Relaxed crystal structures

Mn5O8 (R-3m), relaxed in r2SCAN+U:
{"group": "R-3m", "cell": {"a": 5.849, "c": 18.27}, "sites": [["Mn", "3a", 0, 0, 0], ["Mn", "9e", 0.5, 0, 0], ["Mn", "3b", 0, 0, 0.5], ["O", "6c", 0, 0, 0.3971], ["O", "18h", 0.8337, 0.1663, 0.0514]]}

Mn5O8 (C2/m), relaxed in r2SCAN+U:
{"group": "C2/m", "cell": {"a": 10.613, "b": 5.657, "c": 5.285, "beta": 95.27}, "sites": [["Mn", "2a", 0, 0, 0], ["Mn", "2b", 0, 0.5, 0], ["Mn", "4e", 0.25, 0.25, 0], ["Mn", "2d", 0, 0.5, 0.5], ["O", "4i", 0.3502, 0, 0.1779], ["O", "4i", 0.8457, 0, 0.1567], ["O", "8j", 0.0692, 0.2564, 0.2111]]}
